Relaxed point defects in Y2SiO5 (C2/c)

Each is one defect in a periodic cell, named by the atoms that it adds and removes. Nearby atoms may have rearranged, and its site needn't be the most stable one. Unless it was free, the lattice is the bulk crystal's, which may come from another functional.

O in place of one Y atom (O61Si12Y23, charge +2, atomic moments summing to 2.6 μB), loosely relaxed in r2SCAN:
96
Lattice="-5.5574 0 8.8207 -7.2163 10.1088 -0.0014 -7.2163 -10.1088 -0.0014" pbc="T T T"
Y -7.958 -1.698 0.312
Y -7.89 4.996 0.294
Y -7.89 -8.394 0.388
O -3.182 3.82 0.429
O -3.244 -2.86 0.529
O -10.421 0.428 0.541
O -8.038 -3.974 0.91
O -7.988 2.733 0.898
O -8.098 9.448 1.002
O -6.645 6.703 1.202
O -6.706 -6.621 1.257
O -6.664 -0.005 1.263
Y -3.051 -0.771 1.379
O -5.227 -4.302 1.518
Y -10.146 -4.239 1.457
O -12.475 -0.965 1.524
O -2.708 1.476 1.519
O -5.216 2.395 1.49
Y -10.108 2.518 1.484
O -9.898 4.81 1.513
O -9.942 -1.944 1.629
Si -3.659 2.778 1.578
Si -10.869 6.128 1.641
Si -10.902 -0.617 1.7
O -14.303 1.437 2.629
Si -6.289 -0.611 2.726
Si -13.466 2.829 2.689
Si -6.312 6.159 2.695
O -7.235 4.811 2.816
O -11.945 -4.32 2.916
Y -7.011 -4.184 2.929
O -7.283 -1.91 2.853
O -4.727 -1.053 2.893
Y -14.153 -0.689 2.941
O -11.885 2.494 2.856
Y -6.969 2.533 2.938
O -10.636 -6.434 2.967
O -10.434 6.69 3.123
O -10.533 0.014 3.157
O -9.134 -3.997 3.52
O -9.092 2.716 3.515
O -13.979 -2.851 3.806
O -9.326 9.472 3.774
O -6.674 0.475 3.876
O -13.885 3.897 3.852
Y -9.29 -1.725 4.084
Y -9.223 4.96 4.07
O -9.777 -9.527 4.233
Y -10.692 1.749 4.708
Y -10.678 -4.952 4.761
Y -11.092 7.987 4.774
O -5.819 -3.664 4.956
O -13.305 -0.418 4.977
O -5.965 2.917 4.956
O -3.535 0.359 5.137
O -10.854 -2.714 5.309
O -10.807 4.016 5.27
O -9.441 0.002 5.653
O -9.556 6.641 5.723
O -9.632 -6.793 5.793
Y -12.919 4.212 5.838
Y -12.998 -2.511 5.863
O -8.081 -2.491 5.931
Y -5.895 0.894 5.947
O -7.995 4.349 5.913
O -12.702 -4.779 5.998
O -12.689 1.953 5.991
Si -13.649 -6.118 6.093
Si -6.517 -2.746 6.145
O -5.616 -1.363 6.082
Si -13.67 0.652 6.142
O -15.229 1.055 6.195
Si -16.341 -2.744 7.139
Si -9.109 0.635 7.114
Si -9.062 -6.145 7.209
O -10.045 -4.823 7.238
O -14.787 -2.316 7.248
O -17.366 -1.454 7.192
O -10.048 1.97 7.178
O -14.722 4.343 7.24
O -7.543 0.97 7.347
Y -9.798 4.277 7.307
Y -9.862 -2.501 7.353
Y -16.987 0.848 7.438
O -13.255 -6.748 7.547
O -13.203 0.001 7.568
O -13.298 6.738 7.576
O -11.946 -9.433 7.848
O -11.974 -2.711 7.905
O -11.918 4.023 7.883
O -16.736 -3.795 8.315
O -9.609 -0.419 8.262
O -16.721 2.915 8.359
Y -12.073 -4.993 8.51
Y -12.012 1.74 8.489
Y -12.098 8.471 8.528
